Relaxed structures from a DFT study of the L12 Al3Sc(111) / 6 atomic planes of rock-salt TiN(001) / L12 Al3Sc(111) junction

They can include metastable forms and reference structures, such as a clean host or a free molecule. Learned potentials proposed many of the starting structures, and made any amorphous part.

The stack (87 Al, 60 N, 29 Sc and 60 Ti atoms), relaxed in r2SCAN under constraints:
236
Lattice="5.848 0 0 -2.924 14.9978 0 0 0 48" pbc="T T F"
Al 1.462 0.836 6.5
Al 4.386 0.836 6.5
Sc 0 3.336 6.5
Al 2.924 3.336 6.5
Al 1.462 5.836 6.5
Al 4.386 5.836 6.5
Al 0 8.335 6.5
Sc 2.924 8.335 6.5
Al -1.462 10.835 6.5
Al 1.462 10.835 6.5
Sc 0 13.334 6.5
Al 2.924 13.334 6.5
Al 0 1.669 8.855
Sc 2.924 1.669 8.855
Al 1.462 4.169 8.855
Al 4.386 4.169 8.855
Sc 0 6.668 8.855
Al 2.924 6.668 8.855
Al -1.462 9.168 8.855
Al 1.462 9.168 8.855
Al 0 11.667 8.855
Sc 2.924 11.667 8.855
Al -1.462 14.167 8.855
Al 1.462 14.167 8.855
Al 2.925 0.018 11.188
Al 1.463 2.492 11.222
Al 4.388 2.492 11.22
Sc 0.001 10.006 11.24
Al -1.468 12.49 11.211
Al 1.471 12.49 11.212
Sc 2.925 14.967 11.192
Al 0 5.023 11.273
Sc 2.925 4.99 11.256
Al 1.468 7.507 11.261
Al 4.382 7.506 11.262
Al 2.924 10.004 11.255
Al 1.436 0.82 13.474
Al 4.415 0.82 13.473
Al 2.925 3.208 13.633
Al 1.496 5.805 13.637
Al 4.354 5.805 13.635
Al 0.001 8.371 13.617
Al -1.488 10.917 13.588
Al 1.491 10.918 13.588
Sc 0.002 13.409 13.553
Sc 0.002 3.305 13.66
Al 2.925 13.371 13.674
Sc 2.926 8.367 13.761
Sc 2.927 1.014 15.872
Sc -0.001 6.754 15.919
Al -1.448 12.609 15.936
Al 1.45 12.608 15.936
Al 1.521 3.927 16.033
Al 4.331 3.927 16.033
Al -1.421 9.653 16.001
Al 1.424 9.654 16.001
N 1.505 0.804 17.86
N 4.347 0.803 17.86
N 1.422 6.798 17.94
N 4.43 6.798 17.94
Ti 0.002 2.221 18.013
N 1.452 3.81 18.04
N 4.4 3.81 18.04
Ti 2.926 5.396 18.049
Ti 2.926 8.234 18.025
N -1.472 9.776 18.017
N 1.476 9.776 18.017
Ti 2.926 11.293 18.039
N -1.455 12.804 17.952
N 1.459 12.805 17.952
Ti 2.926 14.34 18.041
Ti 0.002 11.27 18.071
Ti 0.002 14.269 18.124
Ti 2.926 2.39 18.165
Ti 0.002 5.248 18.194
Ti 0.002 8.331 18.184
Ti 1.468 0.805 20.107
Ti 4.384 0.805 20.107
N 0.002 2.295 20.112
N 2.926 5.3 20.137
N 2.926 8.296 20.126
Ti -1.473 9.807 20.147
Ti 1.478 9.806 20.148
N 0.002 11.299 20.137
N 2.926 11.302 20.127
Ti -1.465 12.788 20.119
Ti 1.468 12.788 20.118
N 0.002 14.298 20.144
N 2.926 14.301 20.092
N 2.926 2.294 20.181
Ti 1.463 3.794 20.17
Ti 4.389 3.794 20.172
N 0.002 5.304 20.194
Ti 1.466 6.801 20.152
Ti 4.386 6.802 20.151
N 0.002 8.3 20.187
N 1.463 0.796 22.269
N 4.389 0.796 22.27
Ti 0.002 2.286 22.286
Ti 2.926 2.293 22.265
N 1.464 3.794 22.288
N 4.388 3.793 22.287
Ti 0.002 5.295 22.278
Ti 2.926 5.298 22.287
N 1.465 6.799 22.282
N 4.387 6.798 22.282
Ti 0.002 8.299 22.255
Ti 2.926 8.3 22.282
N -1.459 9.806 22.273
N 1.463 9.806 22.272
Ti 0.002 11.31 22.26
Ti 2.926 11.312 22.273
N -1.46 12.803 22.266
N 1.464 12.803 22.266
Ti 0.002 14.301 22.25
Ti 2.926 14.296 22.253
Ti 1.462 0.793 24.416
Ti 4.39 0.793 24.417
N 0.002 2.29 24.403
N 2.926 2.293 24.4
Ti 1.464 3.794 24.401
Ti 4.387 3.795 24.399
N 0.002 5.296 24.404
N 2.926 5.3 24.403
Ti 1.465 6.798 24.4
Ti 4.387 6.799 24.401
N 0.002 8.302 24.376
N 2.926 8.301 24.37
Ti -1.46 9.808 24.389
Ti 1.464 9.808 24.387
N 0.002 11.307 24.396
N 2.926 11.304 24.381
Ti -1.46 12.802 24.401
Ti 1.464 12.802 24.403
N 0.002 14.299 24.401
N 2.926 14.296 24.399
N 1.462 0.791 26.539
N 4.39 0.791 26.54
Ti 0.002 2.312 26.539
Ti 2.927 2.29 26.544
N 1.467 3.808 26.529
N 4.386 3.808 26.529
Ti 0.002 5.313 26.535
Ti 2.926 5.306 26.539
N 1.466 6.802 26.525
N 4.386 6.802 26.525
Ti 0.002 8.293 26.506
Ti 2.926 8.294 26.473
N -1.456 9.802 26.518
N 1.46 9.802 26.518
Ti 0.002 11.303 26.548
Ti 2.926 11.31 26.5
N -1.459 12.794 26.562
N 1.463 12.794 26.562
Ti 0.002 14.276 26.56
Ti 2.926 14.29 26.57
Ti 1.461 0.817 28.613
Ti 4.392 0.818 28.612
N 0.002 2.355 28.649
Ti 1.487 3.82 28.595
Ti 4.366 3.82 28.596
Ti 1.472 6.828 28.611
Ti 4.379 6.827 28.612
N 0.002 8.307 28.604
N 2.925 8.297 28.561
Ti -1.492 9.768 28.582
Ti 1.496 9.768 28.584
N 2.926 11.29 28.573
N 2.927 2.291 28.653
N 0.002 5.321 28.669
N 2.926 5.31 28.733
N 0.001 11.223 28.726
Ti -1.476 12.758 28.682
Ti 1.478 12.758 28.681
N 0.002 14.272 28.697
N 2.926 14.318 28.746
Al 2.931 2.2 30.738
Al 0.012 2.498 30.65
Al 0 14.47 30.749
Al -0.001 5.283 30.757
Sc 2.924 5.122 31.062
Sc 2.924 14.72 31.086
Sc 0 10.082 31.209
Al 2.923 9.962 31.254
Al -1.461 7.591 31.361
Al 1.46 7.591 31.362
Al -1.569 12.361 31.489
Al 1.568 12.361 31.489
Al 2.922 3.322 33.434
Al 1.454 0.852 33.474
Al 4.393 0.85 33.475
Sc -0.002 3.338 33.52
Al 1.454 5.798 33.534
Al 4.392 5.799 33.536
Al 0 8.322 33.606
Sc 0 13.357 33.647
Sc 2.923 8.288 33.711
Al -1.46 10.785 33.663
Al 1.46 10.785 33.663
Al 2.923 13.356 33.662
Al 0 1.642 35.906
Sc 2.924 1.66 35.889
Al 1.467 4.135 35.932
Al 4.381 4.134 35.932
Sc 0.001 6.628 35.93
Al 2.924 6.602 35.966
Al -1.457 9.134 36.003
Al 1.458 9.134 36.004
Al 0.001 11.648 35.984
Sc 2.925 11.646 35.974
Al -1.468 14.169 35.968
Al 1.468 14.169 35.968
Al 1.464 2.474 38.327
Al 4.388 2.474 38.327
Al 0.002 4.974 38.327
Sc 2.926 4.974 38.327
Al 1.464 7.474 38.327
Al 4.388 7.474 38.327
Sc 0.002 9.973 38.327
Al 2.926 9.973 38.327
Al -1.46 12.473 38.327
Al 1.464 12.473 38.327
Al 0.002 14.973 38.327
Sc 2.926 14.973 38.327
Al 1.464 0.807 40.682
Al 4.388 0.807 40.682
Sc 0.002 3.307 40.682
Al 2.926 3.307 40.682
Al 1.464 5.807 40.682
Al 4.388 5.807 40.682
Al 0.002 8.306 40.682
Sc 2.926 8.306 40.682
Al -1.46 10.806 40.682
Al 1.464 10.806 40.682
Sc 0.002 13.306 40.682
Al 2.926 13.306 40.682

One of the parted halves (45 Al, 60 N, 15 Sc and 60 Ti atoms), relaxed in r2SCAN with the first 24 atoms held:
180
Lattice="5.848 0 0 -2.924 14.9978 0 0 0 48" pbc="T T F"
Al 1.462 0.836 6.5
Al 4.386 0.836 6.5
Sc 0 3.336 6.5
Al 2.924 3.336 6.5
Al 1.462 5.836 6.5
Al 4.386 5.836 6.5
Al 0 8.335 6.5
Sc 2.924 8.335 6.5
Al -1.462 10.835 6.5
Al 1.462 10.835 6.5
Sc 0 13.334 6.5
Al 2.924 13.334 6.5
Al 0 1.669 8.855
Sc 2.924 1.669 8.855
Al 1.462 4.169 8.855
Al 4.386 4.169 8.855
Sc 0 6.668 8.855
Al 2.924 6.668 8.855
Al -1.462 9.168 8.855
Al 1.462 9.168 8.855
Al 0 11.667 8.855
Sc 2.924 11.667 8.855
Al -1.462 14.167 8.855
Al 1.462 14.167 8.855
Al 2.925 0.035 11.225
Al 1.462 2.505 11.247
Al 4.387 2.505 11.246
Al -1.457 7.482 11.206
Al 1.459 7.482 11.206
Sc 0.001 9.996 11.219
Al 2.924 9.998 11.205
Al -1.464 12.503 11.19
Al 1.466 12.503 11.189
Sc 0 0.006 11.252
Al 0 4.998 11.26
Sc 2.925 4.984 11.267
Al 0.001 8.286 13.539
Sc 2.925 8.289 13.529
Sc 0.001 13.349 13.493
Sc 0.001 3.323 13.65
Al 1.464 5.814 13.641
Al 4.386 5.814 13.641
Al -1.458 10.841 13.551
Al 1.459 10.841 13.55
Al 2.925 13.316 13.598
Al 1.455 0.837 13.65
Al 4.395 0.837 13.652
Al 2.925 3.33 13.707
Al -1.376 9.211 15.722
Al 1.376 9.211 15.721
Al -1.472 14.081 15.848
Al 1.472 14.081 15.848
Al 1.501 4.24 16.024
Al 4.348 4.24 16.023
Sc 2.924 11.538 16
Al 0.001 11.659 15.956
Sc 2.924 1.59 16.143
Sc 0 6.817 16.09
Al 0.001 1.517 16.449
Al 2.925 6.913 16.382
N -0.002 1.36 18.525
N 2.922 1.369 18.483
N -0.002 7.296 18.459
N 2.922 7.335 18.479
Ti -1.453 8.867 18.53
Ti 1.449 8.868 18.531
N 2.922 10.414 18.479
N -0.002 4.319 18.643
Ti 1.459 5.781 18.639
Ti 4.386 5.782 18.638
N -0.002 10.344 18.63
Ti -1.431 11.879 18.637
Ti 1.427 11.878 18.636
N 2.922 13.349 18.611
N -0.002 13.364 18.642
Ti -1.456 14.834 18.614
Ti 1.453 14.833 18.615
Ti 1.469 2.884 18.656
Ti 4.375 2.884 18.657
N 2.922 4.345 18.673
Ti -0.002 7.355 20.647
N -1.466 8.846 20.641
N 1.462 8.846 20.64
Ti -0.002 1.343 20.689
Ti 2.922 1.345 20.687
N 1.462 2.843 20.717
N 4.382 2.843 20.717
Ti -0.002 4.344 20.733
Ti 2.922 4.351 20.741
N 1.457 5.854 20.7
N 4.387 5.854 20.7
Ti 2.922 7.359 20.653
Ti -0.002 10.33 20.7
Ti 2.922 10.338 20.661
N -1.468 11.845 20.692
N 1.464 11.845 20.692
Ti -0.002 13.36 20.731
Ti 2.922 13.36 20.713
N -1.463 14.851 20.693
N 1.458 14.852 20.693
N -0.002 1.347 22.84
N 2.922 1.347 22.841
Ti 1.46 2.845 22.823
Ti 4.384 2.845 22.822
Ti 1.459 5.858 22.808
Ti 4.384 5.858 22.808
N -0.002 7.353 22.817
N 2.922 7.351 22.816
Ti -1.465 8.847 22.79
Ti 1.46 8.846 22.789
N -0.002 10.345 22.835
N 2.922 10.343 22.823
Ti -1.464 11.842 22.806
Ti 1.46 11.842 22.807
Ti -1.464 14.846 22.812
Ti 1.459 14.846 22.812
N -0.002 4.351 22.859
N 2.922 4.35 22.862
N -0.002 13.345 22.856
N 2.922 13.344 22.851
N 1.459 2.847 24.935
N 4.384 2.847 24.935
N 1.459 5.852 24.928
N 4.384 5.852 24.928
N -1.465 8.847 24.918
N 1.46 8.847 24.918
N -1.466 11.844 24.929
N 1.461 11.844 24.93
N -1.465 14.845 24.934
N 1.46 14.845 24.934
Ti -0.002 1.346 24.983
Ti 2.922 1.345 24.99
Ti 2.921 4.35 24.977
Ti -0.003 4.352 24.979
Ti -0.002 7.352 24.974
Ti 2.921 7.351 24.968
Ti -0.002 10.344 24.958
Ti 2.921 10.343 24.974
Ti -0.002 13.345 24.973
Ti 2.922 13.343 24.977
Ti 1.459 2.848 27.048
Ti 4.383 2.848 27.048
Ti 1.46 5.849 27.045
Ti 4.383 5.85 27.045
Ti -1.465 8.848 27.043
Ti 1.46 8.848 27.044
Ti 1.46 11.845 27.05
N -0.003 1.347 27.094
N 2.921 1.347 27.093
N -0.003 4.349 27.092
N 2.921 4.349 27.093
N -0.003 7.349 27.082
N 2.921 7.348 27.081
N -0.003 10.346 27.082
N 2.921 10.346 27.08
Ti -1.465 11.845 27.05
N -0.003 13.344 27.089
N 2.921 13.345 27.089
Ti -1.465 14.843 27.052
Ti 1.46 14.843 27.052
Ti -0.003 1.347 29.076
Ti 2.921 1.348 29.074
Ti -0.003 4.348 29.074
Ti 2.921 4.35 29.075
Ti -0.003 7.348 29.067
Ti 2.921 7.347 29.068
Ti -0.003 10.346 29.071
Ti 2.921 10.347 29.068
Ti -0.003 13.343 29.076
Ti 2.921 13.345 29.075
N 1.459 5.848 29.247
N 4.383 5.848 29.247
N -1.464 8.847 29.243
N 1.459 8.846 29.243
N -1.464 11.845 29.249
N 1.459 11.845 29.249
N 1.459 2.849 29.251
N 4.384 2.849 29.251
N -1.465 14.845 29.252
N 1.459 14.845 29.252

One of the parted halves (45 Al and 15 Sc atoms), relaxed in r2SCAN with the first 24 atoms held:
60
Lattice="5.848 0 0 -2.924 14.9978 0 0 0 48" pbc="T T F"
Al 0.019 1.317 38.933
Al 2.943 1.317 38.933
Sc 1.481 3.817 38.933
Al 4.405 3.817 38.933
Al 0.019 6.316 38.933
Al 2.943 6.316 38.933
Sc -1.443 8.816 38.933
Al 1.481 8.816 38.933
Al 0.019 11.316 38.933
Al 2.943 11.316 38.933
Al -1.443 13.815 38.933
Sc 1.481 13.815 38.933
Al 1.481 2.15 41.287
Sc 4.405 2.15 41.287
Al 0.019 4.649 41.287
Al 2.943 4.649 41.287
Sc 1.481 7.149 41.287
Al 4.405 7.149 41.287
Al 0.019 9.649 41.287
Al 2.943 9.649 41.287
Sc -1.443 12.148 41.287
Al 1.481 12.148 41.287
Al 0.019 14.648 41.287
Al 2.943 14.648 41.287
Al 0.05 1.305 31.736
Al 2.907 1.308 31.73
Al 4.399 3.853 31.727
Al -0.017 6.307 31.73
Al 2.974 6.305 31.735
Al 1.475 8.852 31.726
Al 0.05 11.304 31.736
Al 2.907 11.307 31.73
Al -1.448 13.851 31.727
Sc 1.478 3.825 31.882
Sc -1.446 8.825 31.882
Sc 1.478 13.824 31.882
Al 1.48 2.128 34.169
Sc 4.404 2.155 34.222
Al -0.008 4.667 34.168
Al 2.967 4.668 34.168
Al 4.403 7.127 34.169
Sc 1.48 7.154 34.221
Al 0.043 9.667 34.168
Al 2.916 9.666 34.168
Al 1.48 12.126 34.169
Sc -1.444 12.153 34.222
Al -0.008 14.665 34.168
Al 2.967 14.666 34.168
Sc 1.481 0.486 36.554
Al 4.404 0.482 36.564
Al 0.023 2.988 36.564
Al 2.938 2.988 36.564
Al 1.48 5.481 36.564
Sc 4.404 5.485 36.554
Al 0.014 7.987 36.564
Al 2.947 7.987 36.564
Al -1.444 10.48 36.564
Sc 1.48 10.485 36.554
Al 0.023 12.987 36.564
Al 2.938 12.986 36.564
